Relaxed structures from a DFT study of an adlayer of CH3C on Ru(10-11)

They can include metastable forms and reference structures, such as a clean host or a free molecule. Learned potentials proposed many of the starting structures, and made any amorphous part.

A slab (C20H30Ru56), relaxed in rev-vdW-DF2 with the first 28 atoms held:
106
Lattice="9.7555 0 0 -4.8777 9.4871 0 0 0 22.5" pbc="T T F"
Ru 3.493 0 6
Ru 8.371 1.355 6
Ru 3.493 2.711 6
Ru -1.385 4.066 6
Ru 3.493 5.421 6
Ru -1.385 6.777 6
Ru 3.493 8.132 6
Ru 0.866 0 6.343
Ru 5.743 1.355 6.343
Ru 0.866 2.711 6.343
Ru 5.744 4.066 6.343
Ru 0.866 5.421 6.343
Ru 5.744 6.777 6.343
Ru 0.866 8.132 6.343
Ru 7.241 0 8.058
Ru 2.363 1.355 8.058
Ru 7.241 2.711 8.058
Ru 2.363 4.066 8.058
Ru -2.515 5.421 8.058
Ru 2.363 6.777 8.058
Ru -2.515 8.132 8.058
Ru 4.614 0 8.401
Ru -0.264 1.355 8.401
Ru 4.614 2.711 8.401
Ru -0.264 4.066 8.401
Ru 4.614 5.421 8.401
Ru -0.264 6.777 8.401
Ru 4.614 8.132 8.401
Ru 6.105 1.369 10.089
Ru 6.093 4.063 10.123
Ru 6.104 6.758 10.088
Ru 1.218 8.153 10.111
Ru -3.659 9.466 10.109
Ru 1.229 2.709 10.152
Ru 1.228 5.422 10.151
Ru 8.366 0.041 10.411
Ru 3.48 1.332 10.449
Ru 3.471 4.068 10.438
Ru 3.479 6.803 10.447
Ru -1.393 8.092 10.411
Ru -1.391 2.721 10.488
Ru -1.392 5.412 10.489
Ru 4.941 0.028 12.184
Ru 4.992 2.691 12.244
Ru 4.99 5.439 12.244
Ru 4.94 8.102 12.182
Ru 2.357 0.056 12.426
Ru 0.047 1.317 12.369
Ru 0.043 4.065 12.411
Ru 0.046 6.812 12.371
Ru 2.359 8.076 12.429
Ru 7.263 1.308 12.462
Ru 2.284 2.695 12.543
Ru 7.254 4.066 12.5
Ru 2.284 5.435 12.543
Ru -2.494 6.825 12.462
C -1.165 8.296 13.433
C 3.713 9.322 13.433
C -1.212 2.674 13.525
C -1.211 5.457 13.524
C 5.603 1.256 13.642
C 5.506 4.065 13.647
C 5.601 6.873 13.642
C 1.586 1.238 13.807
C 1.584 6.897 13.807
C 1.698 4.066 13.854
C -1.217 8.474 14.918
C 3.663 9.144 14.918
C -1.238 2.66 15.019
C -1.227 5.471 15.019
H 3.616 0.045 15.141
C 5.583 1.196 15.128
C 5.128 4.069 15.086
C 5.587 6.935 15.128
H 3.625 8.086 15.141
C 1.592 1.135 15.296
H 4.516 3.199 15.322
C 1.931 4.063 15.33
H 4.497 4.929 15.309
C 1.595 6.999 15.296
H 7.641 0.091 15.36
H 8.502 1.656 15.427
H 7.631 3.166 15.413
H -2.112 4.968 15.421
H -1.236 6.475 15.427
H -2.113 8.034 15.36
H 9.4 0.057 15.458
H 5.807 0.18 15.471
H -0.376 3.16 15.461
H -0.362 4.969 15.452
H -3.948 7.952 15.467
H -0.355 8.081 15.457
H 1.45 0.103 15.634
H 4.609 1.453 15.568
H 6.319 1.867 15.581
H 2.539 3.204 15.618
H 2.509 4.936 15.633
H 6.327 6.268 15.578
H 4.615 6.675 15.573
H 1.452 8.031 15.635
H 2.565 1.438 15.712
H 2.57 6.699 15.709
H 0.835 1.756 15.784
H 5.972 4.083 15.799
H 0.841 6.378 15.788
H 1.036 4.041 15.972

A slab (C20H30Ru56), relaxed in rev-vdW-DF2 with the first 28 atoms held:
106
Lattice="9.7555 0 0 -4.8777 9.4871 0 0 0 22.5" pbc="T T F"
Ru 3.493 0 6
Ru 8.371 1.355 6
Ru 3.493 2.711 6
Ru -1.385 4.066 6
Ru 3.493 5.421 6
Ru -1.385 6.777 6
Ru 3.493 8.132 6
Ru 0.866 0 6.343
Ru 5.743 1.355 6.343
Ru 0.866 2.711 6.343
Ru 5.744 4.066 6.343
Ru 0.866 5.421 6.343
Ru 5.744 6.777 6.343
Ru 0.866 8.132 6.343
Ru 7.241 0 8.058
Ru 2.363 1.355 8.058
Ru 7.241 2.711 8.058
Ru 2.363 4.066 8.058
Ru -2.515 5.421 8.058
Ru 2.363 6.777 8.058
Ru -2.515 8.132 8.058
Ru 4.614 0 8.401
Ru -0.264 1.355 8.401
Ru 4.614 2.711 8.401
Ru -0.264 4.066 8.401
Ru 4.614 5.421 8.401
Ru -0.264 6.777 8.401
Ru 4.614 8.132 8.401
Ru 1.218 0.021 10.112
Ru 6.096 1.334 10.109
Ru 1.227 2.724 10.089
Ru 1.216 5.418 10.123
Ru 1.227 8.113 10.088
Ru 6.107 4.064 10.152
Ru 6.105 6.777 10.15
Ru 3.488 1.396 10.412
Ru 8.358 2.688 10.449
Ru -1.406 5.423 10.438
Ru -1.399 8.158 10.447
Ru 3.485 9.448 10.411
Ru 3.487 4.077 10.488
Ru 3.486 6.768 10.489
Ru 0.063 1.383 12.184
Ru 0.115 4.045 12.242
Ru 0.112 6.793 12.244
Ru 0.062 9.457 12.183
Ru 7.234 1.411 12.425
Ru 4.926 2.673 12.369
Ru 4.921 5.421 12.411
Ru 4.923 8.168 12.372
Ru -2.519 9.431 12.428
Ru 2.386 2.664 12.463
Ru 7.162 4.052 12.544
Ru 2.376 5.421 12.5
Ru -2.595 6.791 12.542
Ru 2.383 8.18 12.462
C 8.59 0.165 13.433
C 3.713 1.19 13.434
C 3.668 4.03 13.525
C 3.664 6.812 13.525
C 0.727 2.61 13.642
C 0.628 5.418 13.646
C 0.721 8.227 13.642
C 6.466 2.593 13.808
C -3.295 8.253 13.807
C 6.576 5.423 13.854
C 8.539 0.341 14.919
C 3.663 1.014 14.92
C 3.652 4.017 15.02
C 3.636 6.826 15.019
H 8.502 1.399 15.144
C 0.711 2.548 15.128
C 0.249 5.413 15.085
C 0.703 8.288 15.128
H -1.26 9.444 15.144
C 6.475 2.491 15.296
H -0.384 4.553 15.306
C 6.807 5.428 15.329
H -0.363 6.284 15.321
C -3.287 8.355 15.296
H 2.768 1.456 15.362
H 3.649 3.013 15.428
H 2.765 4.515 15.421
H 2.752 6.317 15.412
H 3.616 7.83 15.427
H 2.76 9.395 15.358
H 4.527 1.407 15.457
H 0.929 1.531 15.467
H 4.515 4.523 15.453
H 4.501 6.331 15.46
H 0.929 9.303 15.47
H 4.519 9.427 15.459
H 6.329 1.461 15.636
H -0.26 2.811 15.571
H 1.452 3.214 15.579
H 7.385 4.555 15.634
H -2.342 6.287 15.619
H 1.437 7.616 15.58
H -0.272 8.033 15.568
H -3.427 9.387 15.635
H 7.451 2.79 15.709
H -2.314 8.05 15.711
H 5.722 3.116 15.787
H 1.092 5.397 15.799
H 5.711 7.735 15.786
H 5.91 5.45 15.97

A slab (C20H30Ru56), relaxed in rev-vdW-DF2 with the first 28 atoms held:
106
Lattice="9.7555 0 0 -4.8777 9.4871 0 0 0 22.5" pbc="T T F"
Ru 3.493 0 6
Ru 8.371 1.355 6
Ru 3.493 2.711 6
Ru -1.385 4.066 6
Ru 3.493 5.421 6
Ru -1.385 6.777 6
Ru 3.493 8.132 6
Ru 0.866 0 6.343
Ru 5.743 1.355 6.343
Ru 0.866 2.711 6.343
Ru 5.744 4.066 6.343
Ru 0.866 5.421 6.343
Ru 5.744 6.777 6.343
Ru 0.866 8.132 6.343
Ru 7.241 0 8.058
Ru 2.363 1.355 8.058
Ru 7.241 2.711 8.058
Ru 2.363 4.066 8.058
Ru -2.515 5.421 8.058
Ru 2.363 6.777 8.058
Ru -2.515 8.132 8.058
Ru 4.614 0 8.401
Ru -0.264 1.355 8.401
Ru 4.614 2.711 8.401
Ru -0.264 4.066 8.401
Ru 4.614 5.421 8.401
Ru -0.264 6.777 8.401
Ru 4.614 8.132 8.401
Ru 1.219 0.021 10.112
Ru 6.097 1.335 10.109
Ru 1.228 2.725 10.089
Ru 1.216 5.419 10.123
Ru 1.227 8.114 10.088
Ru 6.107 4.064 10.151
Ru 6.106 6.777 10.15
Ru 3.489 1.397 10.411
Ru 8.359 2.688 10.449
Ru -1.405 5.424 10.438
Ru -1.398 8.158 10.447
Ru 3.486 9.448 10.411
Ru 3.488 4.077 10.488
Ru 3.487 6.768 10.489
Ru 0.064 1.385 12.184
Ru 0.116 4.047 12.245
Ru 0.114 6.795 12.245
Ru 0.064 9.458 12.182
Ru 7.236 1.412 12.426
Ru 4.927 2.674 12.368
Ru 4.923 5.421 12.41
Ru 4.926 8.168 12.371
Ru -2.517 9.432 12.429
Ru 2.387 2.665 12.463
Ru 7.163 4.051 12.543
Ru 2.378 5.422 12.5
Ru -2.592 6.791 12.542
Ru 2.385 8.181 12.462
C 8.592 0.166 13.433
C 3.716 1.192 13.433
C 3.669 4.031 13.525
C 3.669 6.813 13.524
C 0.728 2.612 13.643
C 0.632 5.421 13.648
C 0.725 8.23 13.642
C 6.466 2.594 13.807
C -3.292 8.253 13.807
C 6.581 5.422 13.853
C 8.544 0.345 14.918
C 3.667 1.015 14.918
C 3.648 4.018 15.019
C 3.655 6.829 15.018
H 8.5 1.403 15.14
C 0.712 2.554 15.129
C 0.26 5.426 15.089
C 0.715 8.295 15.128
H -1.25 9.444 15.142
C 6.476 2.493 15.296
H -0.357 4.559 15.325
C 6.817 5.422 15.328
H -0.364 6.29 15.317
C -3.279 8.355 15.296
H 2.77 1.45 15.361
H 3.633 3.014 15.427
H 2.764 4.525 15.416
H 2.77 6.328 15.422
H 4.52 6.325 15.448
H 3.649 7.834 15.424
H 2.771 9.393 15.363
H 4.529 1.413 15.455
H 0.935 1.538 15.471
H 4.513 4.517 15.455
H 0.936 9.312 15.465
H 4.529 9.439 15.455
H 6.334 1.462 15.636
H -0.262 2.812 15.571
H 1.448 3.225 15.579
H -2.336 4.56 15.62
H -2.351 6.293 15.624
H 1.456 7.628 15.578
H -0.256 8.036 15.575
H -3.421 9.387 15.635
H 7.45 2.796 15.709
H -2.303 8.054 15.707
H 5.721 3.114 15.787
H 1.107 5.432 15.798
H 5.724 7.734 15.79
H 5.924 5.413 15.974

A slab (C22H33Ru56), relaxed in rev-vdW-DF2 with the first 28 atoms held:
111
Lattice="9.7555 0 0 -4.8777 9.4871 0 0 0 22.5" pbc="T T F"
Ru 3.493 0 6
Ru 8.371 1.355 6
Ru 3.493 2.711 6
Ru -1.385 4.066 6
Ru 3.493 5.421 6
Ru -1.385 6.777 6
Ru 3.493 8.132 6
Ru 0.866 0 6.343
Ru 5.743 1.355 6.343
Ru 0.866 2.711 6.343
Ru 5.744 4.066 6.343
Ru 0.866 5.421 6.343
Ru 5.744 6.777 6.343
Ru 0.866 8.132 6.343
Ru 7.241 0 8.058
Ru 2.363 1.355 8.058
Ru 7.241 2.711 8.058
Ru 2.363 4.066 8.058
Ru -2.515 5.421 8.058
Ru 2.363 6.777 8.058
Ru -2.515 8.132 8.058
Ru 4.614 0 8.401
Ru -0.264 1.355 8.401
Ru 4.614 2.711 8.401
Ru -0.264 4.066 8.401
Ru 4.614 5.421 8.401
Ru -0.264 6.777 8.401
Ru 4.614 8.132 8.401
Ru 1.238 8.12 10.046
Ru 1.241 0.009 10.139
Ru 6.103 1.335 10.103
Ru 1.23 2.72 10.117
Ru 6.102 4.064 10.132
Ru 6.116 6.782 10.139
Ru 1.209 5.424 10.156
Ru 3.487 1.375 10.422
Ru -1.418 5.415 10.409
Ru 3.494 6.784 10.443
Ru -1.381 8.148 10.435
Ru 3.497 9.454 10.41
Ru -1.384 2.7 10.451
Ru 3.505 4.081 10.473
Ru 0.064 1.344 12.19
Ru 0.046 6.815 12.164
Ru 0.075 9.447 12.171
Ru 4.944 2.639 12.318
Ru 0.064 4.12 12.259
Ru 4.924 5.442 12.331
Ru 4.907 8.155 12.335
Ru 7.262 1.417 12.413
Ru 2.359 8.138 12.416
Ru 2.391 5.357 12.539
Ru 2.305 0.085 12.594
Ru 2.309 2.733 12.645
Ru 7.186 4.12 12.602
Ru -2.594 6.777 12.59
C 8.532 0.113 13.397
C 3.86 4.019 13.439
C -1.031 5.487 13.383
C 3.965 1.116 13.49
C 3.634 6.796 13.469
C 0.725 8.077 13.618
C 1.263 1.437 13.781
C 6.664 2.613 13.83
C 1.344 4.189 13.834
C 6.23 5.424 13.861
C -3.137 8.201 13.887
C 8.478 0.141 14.881
C 3.922 3.694 14.884
C -0.98 5.626 14.853
C 4.112 0.898 14.959
C 3.624 6.835 14.957
H 3.214 2.905 15.075
H 4.886 3.278 15.121
C 0.686 7.977 15.105
H -0.927 9.337 15.148
H 8.612 1.146 15.244
C 0.981 1.641 15.223
H -0.003 5.933 15.164
H -1.654 6.394 15.203
H 2.621 9.31 15.235
H 5.107 1.156 15.314
H 0.189 2.387 15.317
C 6.861 2.505 15.316
C 1.309 4.36 15.337
H 2.933 7.573 15.336
H -1.23 4.702 15.384
C 6.13 5.41 15.352
H 3.297 5.897 15.397
H 1.275 7.122 15.446
H 4.593 7.07 15.386
C -3.046 8.34 15.376
H 4.337 8.995 15.369
H -0.317 7.833 15.515
H 3.413 1.408 15.622
H 7.881 2.859 15.554
H 3.698 4.471 15.61
H 1.575 5.382 15.631
H 1.093 8.861 15.612
H 6.789 1.481 15.687
H 5.151 5.152 15.722
H -2.726 9.336 15.655
H 0.653 0.768 15.769
H 1.845 2.015 15.782
H 0.35 4.128 15.795
H 6.827 4.715 15.81
H 6.358 6.363 15.808
H -2.272 7.689 15.807
H 2.007 3.73 15.871
H -3.963 8.142 15.95
H 6.192 3.087 15.955

A slab (C22H33Ru56), relaxed in rev-vdW-DF2 with the first 28 atoms held:
111
Lattice="9.7555 0 0 -4.8777 9.4871 0 0 0 22.5" pbc="T T F"
Ru 3.493 0 6
Ru 8.371 1.355 6
Ru 3.493 2.711 6
Ru -1.385 4.066 6
Ru 3.493 5.421 6
Ru -1.385 6.777 6
Ru 3.493 8.132 6
Ru 0.866 0 6.343
Ru 5.743 1.355 6.343
Ru 0.866 2.711 6.343
Ru 5.744 4.066 6.343
Ru 0.866 5.421 6.343
Ru 5.744 6.777 6.343
Ru 0.866 8.132 6.343
Ru 7.241 0 8.058
Ru 2.363 1.355 8.058
Ru 7.241 2.711 8.058
Ru 2.363 4.066 8.058
Ru -2.515 5.421 8.058
Ru 2.363 6.777 8.058
Ru -2.515 8.132 8.058
Ru 4.614 0 8.401
Ru -0.264 1.355 8.401
Ru 4.614 2.711 8.401
Ru -0.264 4.066 8.401
Ru 4.614 5.421 8.401
Ru -0.264 6.777 8.401
Ru 4.614 8.132 8.401
Ru 1.237 8.121 10.046
Ru 1.24 0.009 10.139
Ru 6.102 1.335 10.103
Ru 1.229 2.72 10.118
Ru 6.101 4.065 10.133
Ru 6.115 6.782 10.139
Ru 1.208 5.424 10.156
Ru 3.486 1.376 10.422
Ru -1.419 5.415 10.409
Ru 3.493 6.784 10.442
Ru -1.382 8.148 10.436
Ru 3.496 9.453 10.409
Ru -1.385 2.701 10.45
Ru 3.504 4.081 10.473
Ru 0.062 1.345 12.189
Ru 0.044 6.816 12.165
Ru 0.073 9.448 12.172
Ru 4.943 2.639 12.319
Ru 0.062 4.121 12.259
Ru 4.923 5.442 12.331
Ru 4.906 8.155 12.335
Ru 7.261 1.418 12.412
Ru 2.358 8.139 12.416
Ru 2.39 5.358 12.538
Ru 2.303 0.085 12.593
Ru 2.308 2.734 12.644
Ru 7.184 4.12 12.602
Ru -2.595 6.777 12.59
C 8.53 0.114 13.396
C 3.858 4.02 13.439
C -1.031 5.488 13.384
C 3.962 1.116 13.491
C 3.632 6.797 13.467
C 0.723 8.079 13.619
C 1.26 1.439 13.78
C 6.655 2.611 13.827
C 1.343 4.19 13.833
C 6.228 5.424 13.862
C -3.148 8.201 13.885
C 8.475 0.138 14.88
C 3.923 3.698 14.885
C -0.982 5.629 14.854
C 4.098 0.9 14.961
C 3.618 6.834 14.956
H 3.218 2.907 15.078
H 4.888 3.289 15.122
C 0.681 7.983 15.107
H 8.607 1.143 15.246
C 0.972 1.646 15.221
H -0.005 5.937 15.165
H -1.656 6.399 15.201
H -0.935 9.338 15.15
H 2.618 9.305 15.232
H 5.086 1.168 15.329
H 0.178 2.391 15.309
C 6.855 2.498 15.313
C 1.306 4.362 15.335
H 2.929 7.575 15.334
H -1.234 4.707 15.389
C 6.13 5.408 15.354
H 3.284 5.898 15.392
H 4.587 7.062 15.388
C -3.056 8.34 15.375
H 4.335 8.993 15.366
H 1.271 7.13 15.451
H -0.323 7.837 15.513
H 3.386 1.405 15.614
H 7.874 2.851 15.55
H 3.695 4.476 15.609
H 1.568 5.385 15.631
H 1.083 8.869 15.613
H 6.783 1.473 15.68
H 5.149 5.163 15.726
H -2.743 9.338 15.654
H 0.644 0.773 15.767
H 1.832 2.024 15.784
H 0.347 4.128 15.793
H 6.82 4.703 15.806
H 6.373 6.357 15.812
H -2.275 7.696 15.802
H 2.006 3.734 15.87
H 6.188 3.078 15.956
H -3.97 8.133 15.951

A slab (C22H33Ru56), relaxed in rev-vdW-DF2 with the first 28 atoms held:
111
Lattice="9.7555 0 0 -4.8777 9.4871 0 0 0 22.5" pbc="T T F"
Ru 3.493 0 6
Ru 8.371 1.355 6
Ru 3.493 2.711 6
Ru -1.385 4.066 6
Ru 3.493 5.421 6
Ru -1.385 6.777 6
Ru 3.493 8.132 6
Ru 0.866 0 6.343
Ru 5.743 1.355 6.343
Ru 0.866 2.711 6.343
Ru 5.744 4.066 6.343
Ru 0.866 5.421 6.343
Ru 5.744 6.777 6.343
Ru 0.866 8.132 6.343
Ru 7.241 0 8.058
Ru 2.363 1.355 8.058
Ru 7.241 2.711 8.058
Ru 2.363 4.066 8.058
Ru -2.515 5.421 8.058
Ru 2.363 6.777 8.058
Ru -2.515 8.132 8.058
Ru 4.614 0 8.401
Ru -0.264 1.355 8.401
Ru 4.614 2.711 8.401
Ru -0.264 4.066 8.401
Ru 4.614 5.421 8.401
Ru -0.264 6.777 8.401
Ru 4.614 8.132 8.401
Ru 1.238 8.121 10.046
Ru 1.241 0.009 10.139
Ru 6.103 1.335 10.103
Ru 1.229 2.719 10.117
Ru 6.102 4.065 10.132
Ru 6.115 6.783 10.139
Ru 1.208 5.424 10.156
Ru 3.487 1.376 10.422
Ru -1.419 5.416 10.408
Ru 3.493 6.784 10.443
Ru -1.382 8.148 10.435
Ru 3.497 9.454 10.41
Ru -1.384 2.7 10.45
Ru 3.504 4.081 10.473
Ru 0.063 1.344 12.19
Ru 0.045 6.815 12.164
Ru 0.075 9.447 12.171
Ru 4.944 2.639 12.319
Ru 0.062 4.121 12.259
Ru 4.923 5.442 12.331
Ru 4.907 8.155 12.335
Ru 7.262 1.419 12.413
Ru 2.359 8.139 12.416
Ru 2.39 5.358 12.539
Ru 2.305 0.085 12.593
Ru 2.308 2.733 12.645
Ru 7.185 4.12 12.601
Ru -2.595 6.777 12.589
C 8.531 0.114 13.397
C 3.859 4.019 13.44
C -1.032 5.488 13.383
C 3.964 1.116 13.49
C 3.633 6.797 13.468
C 0.724 8.076 13.618
C 1.263 1.436 13.781
C 6.657 2.614 13.828
C 1.341 4.188 13.833
C 6.228 5.425 13.86
C -3.138 8.2 13.886
C 8.475 0.143 14.881
C 3.918 3.695 14.885
C -0.985 5.625 14.854
C 4.114 0.898 14.958
C 3.619 6.837 14.957
H 3.209 2.906 15.074
H 4.88 3.28 15.127
C 0.682 7.974 15.105
H -0.929 9.337 15.147
H 8.611 1.149 15.243
C 0.983 1.637 15.224
H -0.009 5.931 15.169
H -1.659 6.394 15.202
H 2.616 9.315 15.233
H 5.113 1.15 15.308
H 0.192 2.385 15.32
C 6.857 2.507 15.314
C 1.304 4.357 15.336
H 2.927 7.577 15.331
H -1.238 4.701 15.383
C 6.124 5.412 15.351
H 3.289 5.901 15.397
H 1.269 7.117 15.444
H 4.586 7.072 15.39
C -3.047 8.34 15.375
H 4.332 8.997 15.371
H 7.877 2.86 15.549
H -0.321 7.832 15.513
H 3.422 1.412 15.626
H 3.69 4.473 15.61
H 1.569 5.379 15.632
H 1.091 8.856 15.615
H 6.786 1.484 15.687
H 5.143 5.156 15.717
H -2.724 9.335 15.653
H 0.653 0.764 15.768
H 1.848 2.009 15.783
H 0.342 4.126 15.791
H 6.819 4.717 15.811
H 6.351 6.366 15.805
H -2.276 7.687 15.808
H 1.999 3.726 15.872
H -3.966 8.146 15.948
H 6.19 3.09 15.954

A slab (C22H33Ru56), relaxed in rev-vdW-DF2 with the first 28 atoms held:
111
Lattice="9.7555 0 0 -4.8777 9.4871 0 0 0 22.5" pbc="T T F"
Ru 3.493 0 6
Ru 8.371 1.355 6
Ru 3.493 2.711 6
Ru -1.385 4.066 6
Ru 3.493 5.421 6
Ru -1.385 6.777 6
Ru 3.493 8.132 6
Ru 0.866 0 6.343
Ru 5.743 1.355 6.343
Ru 0.866 2.711 6.343
Ru 5.744 4.066 6.343
Ru 0.866 5.421 6.343
Ru 5.744 6.777 6.343
Ru 0.866 8.132 6.343
Ru 7.241 0 8.058
Ru 2.363 1.355 8.058
Ru 7.241 2.711 8.058
Ru 2.363 4.066 8.058
Ru -2.515 5.421 8.058
Ru 2.363 6.777 8.058
Ru -2.515 8.132 8.058
Ru 4.614 0 8.401
Ru -0.264 1.355 8.401
Ru 4.614 2.711 8.401
Ru -0.264 4.066 8.401
Ru 4.614 5.421 8.401
Ru -0.264 6.777 8.401
Ru 4.614 8.132 8.401
Ru 1.23 0.018 10.107
Ru 6.109 1.338 10.104
Ru 1.237 2.724 10.07
Ru 1.237 8.119 10.068
Ru 6.091 4.068 10.156
Ru 1.217 5.422 10.184
Ru 6.087 6.773 10.156
Ru 3.486 1.395 10.405
Ru 8.37 2.684 10.44
Ru -1.425 5.424 10.418
Ru -1.39 8.159 10.436
Ru 3.482 9.45 10.407
Ru 3.478 4.064 10.484
Ru 3.48 6.777 10.484
Ru 0.076 1.381 12.172
Ru 0.049 4.053 12.193
Ru 0.054 6.805 12.171
Ru 0.079 9.461 12.165
Ru 4.944 2.661 12.334
Ru 4.945 8.181 12.329
Ru 7.255 1.408 12.425
Ru 4.865 5.418 12.412
Ru -2.499 9.437 12.424
Ru 2.378 2.691 12.46
Ru 2.389 8.154 12.464
Ru 7.167 4.1 12.61
Ru -2.594 6.74 12.613
Ru 2.268 5.426 13.101
C 8.616 0.166 13.429
C 3.748 1.183 13.419
C -0.999 5.43 13.367
C 3.753 3.946 13.531
C 3.769 6.874 13.534
C 0.689 2.679 13.604
C 0.712 8.178 13.609
C 6.552 2.591 13.825
C -3.193 8.265 13.827
C 6.254 5.404 13.891
C 1.836 5.424 14.805
C -0.803 5.603 14.823
C 8.673 0.314 14.915
C 3.822 1.008 14.9
H 0.217 5.986 14.885
C 3.788 3.72 14.996
C 3.923 7.048 14.999
C 0.62 2.682 15.082
C 0.723 8.231 15.095
H -1.082 9.441 15.104
H 8.601 1.361 15.152
H 4.749 7.688 15.226
C 6.686 2.444 15.312
H 4.614 3.11 15.312
H 2.889 3.203 15.318
H -1.431 6.365 15.289
C -3.049 8.467 15.31
H 2.982 1.45 15.444
H 4.739 1.379 15.353
H -0.848 4.684 15.422
C 6.288 5.35 15.385
H 3.052 7.522 15.444
H 2.968 9.312 15.437
H 4.722 9.457 15.369
H 0.978 1.743 15.527
H -0.387 2.867 15.477
H 1.226 3.492 15.477
H 4.094 6.122 15.536
H 1.443 7.516 15.492
H 1.027 9.221 15.454
H 1.772 0.038 15.579
H 6.627 1.4 15.634
H 7.672 2.817 15.628
H 3.829 4.637 15.571
H -0.228 7.983 15.581
H -2.064 8.105 15.64
H 7.106 4.725 15.737
H 5.396 4.928 15.835
H 6.435 6.324 15.848
H 5.989 3.008 15.936
H -3.753 7.959 15.978
C 1.792 5.414 16.323
H 0.76 5.483 16.69
H 2.231 4.505 16.754
H 2.351 6.257 16.751
